Relaxed crystal structures

V3Co5Ni4 (C2/m), relaxed in r2SCAN:
{"group": "C2/m", "cell": {"a": 8.657, "b": 4.964, "c": 6.732, "beta": 114.77}, "sites": [["V", "2a", 0, 0, 0], ["V", "4i", 0.2217, 0, 0.6604], ["Co", "2b", 0, 0.5, 0], ["Co", "4e", 0.25, 0.25, 0], ["Co", "4i", 0.7208, 0, 0.6694], ["Ni", "8j", 0.4749, 0.2455, 0.6675]]}

Ni7Be3Zn2 (P4/mmm), relaxed in r2SCAN:
{"group": "P4/mmm", "cell": {"a": 2.561, "c": 18.137}, "sites": [["Be", "1a", 0, 0, 0], ["Ni", "2h", 0.5, 0.5, 0.0723], ["Ni", "2g", 0, 0, 0.1648], ["Be", "2h", 0.5, 0.5, 0.2366], ["Ni", "2g", 0, 0, 0.3093], ["Zn", "2h", 0.5, 0.5, 0.4051], ["Ni", "1b", 0, 0, 0.5]]}

NiZnB (Cmcm), relaxed in r2SCAN:
{"group": "Cmcm", "cell": {"a": 2.766, "b": 14.527, "c": 2.952}, "sites": [["Ni", "4c", 0, 0.422, 0.25], ["Zn", "4c", 0, 0.1909, 0.25], ["B", "4c", 0, 0.0329, 0.25]]}

VNi2 (Cmcm), relaxed in r2SCAN:
{"group": "Cmcm", "cell": {"a": 7.517, "b": 4.348, "c": 4.115}, "sites": [["V", "4c", 0, 0.2021, 0.25], ["Ni", "8g", 0.3308, 0.177, 0.25]]}

Ni5Cu4Be3 (P4/mmm), relaxed in r2SCAN:
{"group": "P4/mmm", "cell": {"a": 2.554, "c": 18.129}, "sites": [["Ni", "1a", 0, 0, 0], ["Be", "2h", 0.5, 0.5, 0.0735], ["Ni", "2g", 0, 0, 0.1439], ["Cu", "2h", 0.5, 0.5, 0.2383], ["Cu", "2g", 0, 0, 0.334], ["Ni", "2h", 0.5, 0.5, 0.428], ["Be", "1b", 0, 0, 0.5]]}

Ni6CuBe2 (Immm), relaxed in r2SCAN:
{"group": "Immm", "cell": {"a": 7.365, "b": 7.362, "c": 3.314}, "sites": [["Cu", "2a", 0, 0, 0], ["Be", "4e", 0.3341, 0, 0], ["Ni", "4g", 0, 0.342, 0], ["Ni", "8n", 0.3281, 0.3346, 0]]}
